Relaxed surfaces of Na2Sr3NdSi5Zn4Cu (P63mc)

Miller indices refer to the conventional cell with roughly a = 4.3 Å, c = 44.9 Å. A slab's termination, or an adsorbate's site, needn't be the most stable one. Unless it was free, the lattice is the bulk crystal's, which may come from another functional.

A (11-21) slab (10 Cu, 20 Na, 10 Nd, 50 Si, 30 Sr and 40 Zn atoms), relaxed in r2SCAN+rVV10 with the first 61 atoms held:
160
Lattice="7.3802 0 0 3.6901 45.0213 0 0 0 26.0539" pbc="T T F"
Cu 1.23 14.761 11.056
Si 3.69 14.783 11.057
Nd 6.15 16.595 11.142
Zn 3.69 18.646 11.24
Si 8.61 18.696 11.242
Na 6.15 20.411 11.323
Na 8.61 22.171 11.407
Zn 3.69 23.813 11.484
Si 6.15 23.835 11.485
Sr 8.61 26.062 11.591
Si 3.69 28.292 11.697
Zn 6.15 28.294 11.697
Sr 8.61 30.54 11.803
Zn 3.69 32.788 11.91
Si 6.15 32.769 11.909
Sr 8.61 35.037 12.016
Si 3.69 37.243 12.121
Cu 6.15 37.221 12.12
Nd 8.61 39.056 12.207
Zn 3.69 41.106 12.304
Si 6.15 41.156 12.306
Na 8.61 42.871 12.387
Si 4.92 1.274 12.55
Zn 7.38 1.252 12.548
Na 6.15 44.631 12.471
Sr 2.46 3.501 12.655
Zn 4.92 5.733 12.761
Si 7.38 5.73 12.761
Sr 2.46 7.979 12.867
Si 4.92 10.208 12.973
Zn 7.38 10.227 12.974
Sr 2.46 12.476 13.08
Cu 4.92 14.66 13.184
Si 7.38 14.682 13.185
Nd 2.46 16.494 13.271
Zn 7.38 18.545 13.368
Si 4.92 18.595 13.37
Na 2.46 20.31 13.451
Na 4.92 22.07 13.535
Si 2.46 23.734 13.614
Zn 7.38 23.712 13.612
Sr 4.92 25.962 13.719
Zn 2.46 28.193 13.825
Si 7.38 28.191 13.825
Sr 4.92 30.439 13.931
Zn 7.38 32.687 14.038
Si 9.84 32.668 14.037
Sr 4.92 34.936 14.144
Si 7.38 37.142 14.249
Cu 9.84 37.12 14.248
Nd 4.92 38.955 14.335
Zn 7.38 41.005 14.432
Si 9.84 41.055 14.434
Na 4.92 42.77 14.515
Na 9.84 44.53 14.599
Si 1.23 1.173 14.678
Zn 3.69 1.151 14.677
Sr 6.15 3.401 14.783
Zn 1.23 5.632 14.889
Si 3.69 5.63 14.889
Sr 6.15 7.878 14.995
Zn 5.025 39.578 7.302
Na 6.113 44.633 7.611
Na 8.978 43.112 7.688
Si 3.756 37.56 7.809
Si 6.476 41.36 7.845
Sr 8.881 35.311 7.856
Si 4.772 1.286 8.125
Nd 8.702 39.327 8.12
Cu 6.053 37.386 8.174
Sr 2.463 3.614 8.34
Si 7.593 5.905 8.417
Zn 7.041 1.247 8.545
Sr 2.467 8.179 8.561
Si 4.738 10.451 8.63
Zn 5.3 5.907 8.779
Sr 2.463 12.698 8.785
Na 2.316 20.662 8.82
Si 7.523 15.059 8.936
Na 5.093 22.152 8.881
Zn 7.024 10.425 9.005
Nd 2.518 16.742 9.149
Si 4.766 18.849 9.059
Cu 5.203 14.784 9.196
Si 2.647 23.857 9.242
Zn 7.11 18.644 9.267
Sr 4.925 26.135 9.402
Si 7.174 28.43 9.516
Zn 7.726 23.901 9.579
Sr 4.911 30.641 9.621
Si 9.972 32.956 9.7
Zn 9.485 28.385 9.816
Sr 4.933 35.151 9.904
Na 4.902 42.878 9.921
Zn 7.638 32.893 10.002
Si 7.485 37.286 9.981
Cu 9.931 37.367 10.018
Zn 7.363 41.246 10.15
Si 9.8 41.2 10.196
Si 1.276 1.248 10.33
Zn 3.75 1.241 10.347
Nd 4.915 39.265 10.261
Na 9.736 44.507 10.419
Sr 6.165 3.522 10.511
Zn 1.166 5.812 10.613
Si 3.648 5.799 10.583
Sr 6.159 8.075 10.779
Si 1.288 10.334 10.806
Zn 3.767 10.347 10.83
Sr 6.158 12.622 10.983
Zn 3.76 10.149 15.118
Si 1.275 10.155 15.15
Sr 6.114 12.454 15.207
Nd 6.168 16.532 15.24
Si 3.586 14.576 15.32
Cu 8.54 14.618 15.3
Zn 3.719 18.502 15.521
Si 8.66 18.473 15.469
Na 8.73 21.791 15.576
Sr 8.513 30.287 15.711
Zn 3.638 23.54 15.802
Si 6.123 23.541 15.809
Na 6.186 20.118 15.894
Sr 8.688 25.958 16.013
Si 3.713 28.139 15.993
Zn 6.174 28.083 15.977
Cu 5.875 36.968 16.097
Si 6.089 32.617 16.165
Zn 3.619 32.341 16.296
Sr 8.717 34.864 16.324
Nd 8.551 38.913 16.333
Si 3.56 37.239 16.385
Zn 3.965 40.816 16.395
Zn 7.03 1.059 16.58
Si 6.308 41.017 16.621
Zn 5.301 5.55 16.759
Si 4.73 0.982 16.911
Sr 2.461 3.263 16.966
Zn 7.012 10.069 16.95
Na 8.764 42.778 17.038
Si 7.607 5.535 17.076
Cu 5.061 14.541 17.126
Na 5.981 44.254 17.123
Sr 2.468 7.794 17.178
Si 4.724 10.049 17.32
Sr 2.443 12.315 17.38
Nd 2.385 16.416 17.373
Si 7.38 14.65 17.495
Zn 7.74 23.406 17.577
Si 4.622 18.409 17.813
Zn 7.726 32.248 17.865
Si 2.628 23.379 18.019
Sr 4.906 25.768 18.012
Zn 9.451 28.899 18.035
Si 7.249 27.914 18.105
Zn 6.123 16.614 18.208
Na 2.145 20.17 18.161
Na 5.001 21.702 18.343
Sr 5.168 30.223 18.306
Si 9.851 31.5 18.382

A (10-19) slab (8 Cu, 16 Na, 8 Nd, 40 Si, 24 Sr and 32 Zn atoms), relaxed in r2SCAN+rVV10 with the first 51 atoms held:
128
Lattice="4.2609 0 0 2.1305 55.9046 0 0 0 26.9863" pbc="T T F"
Cu 4.261 6.285 11.356
Nd 2.13 8.493 11.458
Si 4.261 23.027 11.488
Sr 4.261 31.382 11.542
Si 2.13 0.507 11.677
Zn 4.261 10.875 11.688
Zn 2.13 17.228 11.792
Sr 2.13 25.569 11.836
Cu 2.13 33.872 11.851
Sr 4.261 3.065 12.036
Zn 2.13 50.616 11.984
Sr 4.261 19.771 12.141
Si 4.261 28.094 12.172
Si 4.261 44.833 12.301
Sr 4.261 53.156 12.33
Si 2.13 5.572 12.359
Zn 2.13 22.298 12.479
Sr 2.13 47.358 12.636
Zn 2.13 55.697 12.678
Na 2.13 14.445 12.795
Si 4.261 16.516 12.795
Si 4.261 49.884 12.972
Zn 4.261 37.732 13.172
Na 2.13 39.884 13.232
Na 4.261 42.031 13.29
Zn 2.13 44.084 13.277
Si 4.261 9.454 13.697
Na 2.13 11.566 13.727
Si 2.13 32.428 13.843
Nd 4.261 34.619 13.932
Zn 4.261 26.648 14.162
Si 2.13 37.041 14.191
Cu 2.13 4.093 14.325
Nd 4.261 6.301 14.426
Si 2.13 20.835 14.456
Sr 2.13 29.19 14.51
Si 2.13 54.22 14.645
Zn 2.13 8.683 14.656
Zn 4.261 15.036 14.761
Sr 4.261 23.377 14.804
Cu 4.261 31.68 14.819
Sr 2.13 0.873 15.005
Zn 4.261 48.424 14.952
Sr 2.13 17.579 15.109
Si 2.13 25.902 15.14
Si 4.261 3.38 15.327
Si 2.13 42.641 15.269
Sr 2.13 50.964 15.299
Zn 4.261 20.106 15.447
Sr 4.261 45.166 15.604
Zn 4.261 53.505 15.646
Na 2.13 14.241 5.898
Si 4.261 13.596 7.664
Si 2.13 36.934 8.142
Nd 4.261 39.125 8.081
Si 2.13 41.276 8.237
Na 2.13 44.328 8.179
Zn 4.261 30.936 8.436
Cu 2.13 8.258 8.611
Zn 2.13 13.074 8.635
Sr 4.261 27.625 8.648
Sr 2.13 33.691 8.62
Nd 4.261 10.702 8.684
Si 2.13 25.31 8.668
Na 4.261 16.429 8.799
Si 4.261 2.766 8.863
Sr 2.13 5.129 8.913
Cu 4.261 36.115 8.904
Zn 4.261 19.342 9.046
Si 2.13 30.266 9.098
Sr 2.13 22.096 9.232
Zn 4.261 52.687 9.232
Si 4.261 7.755 9.342
Sr 2.13 55.436 9.409
Zn 4.261 24.532 9.497
Si 2.13 46.962 9.492
Sr 4.261 49.336 9.56
Zn 2.13 1.996 9.682
Si 2.13 18.72 9.725
Si 2.13 52.011 9.903
Na 4.261 42.417 10.173
Zn 4.261 46.111 10.229
Zn 2.13 39.988 10.251
Si 2.13 11.621 10.693
Na 4.261 13.879 10.664
Si 4.261 34.593 10.855
Zn 2.13 28.765 11.129
Nd 2.13 36.873 11.069
Si 4.261 39.259 11.262
Na 4.261 12.137 15.795
Si 2.13 14.311 15.768
Si 2.13 47.771 15.981
Na 2.13 39.81 16.084
Zn 2.13 35.603 16.2
Na 4.261 37.676 16.211
Zn 4.261 41.905 16.284
Si 2.13 7.217 16.631
Si 4.261 30.239 16.725
Nd 2.13 32.602 16.901
Zn 2.13 24.408 17.141
Si 4.261 34.721 17.06
Cu 4.261 1.966 17.343
Nd 2.13 4.18 17.348
Na 4.261 9.428 17.365
Sr 4.261 26.851 17.412
Zn 4.261 6.457 17.453
Si 4.261 18.654 17.511
Cu 2.13 29.687 17.735
Si 4.261 52.092 17.723
Zn 2.13 12.773 17.777
Sr 2.13 21.297 17.946
Zn 2.13 46.174 17.935
Si 2.13 1.29 18.043
Sr 4.261 15.261 18.034
Si 4.261 23.619 17.973
Sr 2.13 54.753 18.027
Zn 2.13 17.973 18.197
Sr 4.261 48.643 18.231
Si 4.261 40.273 18.27
Zn 2.13 51.416 18.402
Si 4.261 12.138 18.745
Sr 2.13 43.027 18.731
Si 4.261 45.364 18.753
Zn 2.13 39.583 18.878
Zn 4.261 29.609 19.025
Na 4.261 36.993 19.111
Na 2.13 11.117 20.332
Na 2.13 28.584 20.692

A (11-23) slab (10 Cu, 20 Na, 10 Nd, 50 Si, 30 Sr and 40 Zn atoms), relaxed in r2SCAN+rVV10 with the first 64 atoms held:
160
Lattice="7.3802 0 0 3.6901 45.4227 0 0 0 26.8731" pbc="T T F"
Si 1.23 10.217 11.362
Zn 3.69 10.236 11.365
Sr 4.92 26.132 11.472
Zn 3.69 41.342 11.482
Si 6.15 41.392 11.489
Sr 6.15 12.466 11.682
Na 8.61 43.092 11.731
Zn 2.46 28.343 11.786
Si 7.38 28.341 11.786
Cu 1.23 14.63 11.989
Si 3.69 14.652 11.992
Na 6.15 44.836 11.979
Sr 4.92 30.57 12.103
Zn 7.38 1.041 12.21
Si 4.92 1.063 12.213
Nd 6.15 16.449 12.248
Zn 7.38 32.798 12.42
Si 9.84 32.779 12.417
Sr 2.46 3.271 12.527
Zn 3.69 18.481 12.537
Si 8.61 18.531 12.544
Sr 4.92 35.027 12.736
Zn 4.92 5.482 12.841
Si 7.38 5.48 12.841
Na 6.15 20.231 12.785
Na 8.61 21.975 13.033
Si 7.38 37.214 13.047
Cu 9.84 37.192 13.044
Sr 2.46 7.709 13.158
Zn 3.69 23.602 13.264
Si 6.15 23.624 13.268
Nd 4.92 39.01 13.302
Si 4.92 9.918 13.471
Zn 7.38 9.937 13.474
Sr 8.61 25.832 13.581
Zn 7.38 41.043 13.591
Si 9.84 41.092 13.598
Sr 2.46 12.166 13.791
Na 4.92 42.792 13.84
Si 3.69 28.041 13.895
Zn 6.15 28.044 13.896
Cu 4.92 14.33 14.099
Si 7.38 14.352 14.102
Na 9.84 44.536 14.088
Sr 8.61 30.27 14.212
Zn 3.69 0.741 14.319
Si 1.23 0.763 14.322
Nd 2.46 16.149 14.357
Zn 3.69 32.498 14.529
Si 6.15 32.479 14.526
Sr 6.15 2.971 14.636
Zn 7.38 18.181 14.646
Si 4.92 18.231 14.653
Sr 8.61 34.727 14.846
Na 2.46 19.931 14.895
Zn 1.23 5.182 14.95
Si 3.69 5.18 14.95
Na 4.92 21.675 15.142
Si 3.69 36.914 15.156
Cu 6.15 36.892 15.153
Sr 6.15 7.409 15.267
Si 2.46 23.325 15.377
Zn 7.38 23.302 15.374
Nd 8.61 38.71 15.412
Na 2.182 0.371 7.259
Si 4.727 1.539 7.798
Na 8.822 43.936 8.126
Sr 2.478 3.859 8.327
Na 8.811 22.907 8.378
Zn 8.599 39.886 8.425
Si 7.576 6.072 8.541
Zn 6.846 1.082 8.572
Sr 5.162 35.662 8.63
Si 7.435 37.838 8.796
Zn 5.286 6.045 8.898
Sr 2.437 8.318 8.893
Si 6.316 24.227 8.873
Na 5.85 21.21 9.148
Cu 9.751 37.722 9.14
Si 4.704 10.538 9.188
Si 10.082 41.51 9.213
Nd 5.078 39.682 9.274
Sr 8.605 26.443 9.37
Zn 6.997 10.469 9.531
Sr 2.452 12.777 9.549
Zn 4.192 23.733 9.613
Si 3.487 28.69 9.631
Na 4.596 43.621 9.694
Si 7.52 15.098 9.909
Zn 5.798 28.608 9.92
Sr 8.602 30.88 9.942
Zn 3.829 1.137 10.007
Si 1.288 1.289 10.087
Cu 5.194 14.848 10.139
Si 6.281 33.158 10.234
Nd 2.505 16.775 10.261
Sr 6.163 3.51 10.402
Si 4.855 18.656 10.359
Zn 7.216 18.656 10.55
Zn 3.95 33.075 10.537
Sr 8.627 35.335 10.646
Zn 1.154 5.773 10.721
Si 3.641 5.771 10.69
Na 2.781 20.727 10.706
Si 3.804 37.459 10.925
Cu 6.242 37.522 10.973
Sr 6.131 7.998 11.109
Zn 7.228 23.756 11.074
Si 2.391 23.875 11.145
Nd 8.618 39.418 11.385
Si 1.275 9.649 15.622
Zn 3.758 9.643 15.596
Si 6.09 40.834 15.738
Sr 5.014 25.65 15.837
Zn 3.58 40.976 15.76
Sr 6.097 11.927 15.89
Zn 2.486 27.744 16.029
Si 7.41 27.814 16.049
Sr 4.829 29.956 15.967
Zn 7.12 0.487 16.207
Cu 1.165 14.039 16.164
Si 3.592 14.006 16.176
Na 6.381 44.023 16.218
Nd 6.163 16.01 16.345
Si 4.812 0.582 16.541
Si 9.781 32.215 16.634
Zn 7.312 31.945 16.742
Sr 2.438 2.653 16.805
Zn 5.296 4.918 16.804
Zn 3.73 17.895 16.778
Si 8.659 17.952 16.786
Sr 5.012 34.429 17.009
Cu 9.573 36.586 16.984
Si 7.603 4.893 17.118
Si 7.25 36.726 17.246
Zn 4.009 23.071 17.265
Nd 4.886 38.458 17.348
Sr 2.464 7.116 17.423
Zn 7.02 9.405 17.412
Na 8.708 21.377 17.35
Zn 7.768 40.873 17.397
Si 6.317 22.961 17.577
Na 9.401 43.413 17.629
Na 6.073 19.661 17.723
Si 4.734 9.306 17.772
Sr 8.585 25.286 17.849
Si 9.979 40.409 17.906
Sr 2.481 11.555 18.037
Cu 5.052 13.859 17.994
Si 3.567 27.369 18.135
Zn 5.756 28.38 18.169
Si 7.394 13.742 18.321
Zn 4.03 31.693 18.303
Nd 2.333 15.584 18.386
Sr 8.857 29.65 18.544
Na 5.025 41.845 18.571
Si 6.162 30.923 18.748
Si 4.688 17.257 18.966
Zn 6.347 15.637 19.301
Na 2.488 18.984 19.525

A (10-14) slab (6 Cu, 12 Na, 6 Nd, 30 Si, 18 Sr and 24 Zn atoms), relaxed in r2SCAN+rVV10 with the first 38 atoms held:
96
Lattice="4.2609 0 0 0 47.3312 0 0 0 26.0382" pbc="T T F"
Zn 0 25.666 11.032
Zn 2.13 6.659 11.266
Zn 2.13 30.325 11.266
Cu 0 11.259 11.481
Sr 2.13 23.16 11.504
Si 2.13 39.052 11.541
Sr 0 4.137 11.733
Zn 0 20.637 11.97
Zn 0 44.302 11.97
Na 2.13 17.017 12.077
Nd 0 36.67 12.054
Zn 2.13 1.617 12.2
Si 0 29.923 12.429
Na 2.13 42.357 12.626
Si 2.13 10.897 12.657
Si 0 15.003 12.71
Si 2.13 34.562 12.657
Sr 2.13 27.419 12.902
Sr 0 8.415 13.137
Si 2.13 20.274 13.146
Na 0 40.299 13.245
Si 0 1.231 13.368
Si 0 24.897 13.368
Si 2.13 5.874 13.597
Na 0 18.308 13.795
Cu 0 34.158 13.819
Sr 2.13 46.059 13.841
Zn 2.13 14.571 13.863
Zn 2.13 38.237 13.863
Sr 2.13 31.697 14.306
Si 0 43.556 14.314
Nd 0 12.237 14.391
Zn 2.13 24.516 14.538
Zn 0 5.508 14.772
Zn 0 29.174 14.772
Cu 2.13 10.109 14.987
Sr 0 22.01 15.01
Si 0 37.901 15.047
Na 0 42.655 6.924
Na 0 14.548 7.742
Si 0 39.864 7.987
Zn 0 31.361 8.067
Sr 0 24.339 8.155
Sr 2.13 5.3 8.376
Cu 2.13 12.246 8.358
Nd 2.13 37.833 8.535
Zn 2.13 44.311 8.556
Zn 2.13 21.842 8.655
Zn 0 2.802 8.867
Si 2.13 30.975 8.891
Si 0 11.875 9.193
Si 2.13 16.064 9.281
Si 0 35.846 9.266
Sr 0 28.475 9.382
Na 2.13 19.016 9.499
Na 2.13 41.476 9.507
Sr 2.13 9.467 9.594
Si 0 21.454 9.585
Si 2.13 2.333 9.794
Si 2.13 26.024 9.813
Si 0 6.953 10.025
Sr 0 47.106 10.242
Cu 2.13 35.322 10.294
Zn 0 39.325 10.329
Zn 0 15.878 10.357
Sr 0 32.942 10.774
Nd 2.13 13.482 10.93
Si 2.13 44.775 10.905
Sr 2.13 2.829 15.3
Zn 2.13 43.157 15.448
Zn 2.13 19.475 15.511
Nd 2.13 35.637 15.453
Zn 0 0.344 15.776
Si 2.13 28.813 16.004
Si 0 33.403 16.077
Na 0 41.112 16.115
Si 0 9.819 16.227
Si 2.13 13.803 16.225
Na 0 16.203 16.356
Sr 0 26.394 16.46
Sr 2.13 7.342 16.596
Si 0 19.249 16.64
Si 2.13 47.193 16.78
Si 2.13 23.887 16.962
Si 0 4.842 17.133
Na 2.13 39.086 17.103
Zn 0 13.315 17.306
Cu 2.13 33.193 17.294
Sr 0 44.821 17.526
Nd 2.13 11.214 17.728
Sr 0 30.517 17.666
Si 2.13 42.338 17.672
Zn 0 23.4 17.756
Zn 2.13 4.487 17.969
Na 2.13 20.783 18.152
Zn 0 33.494 18.499
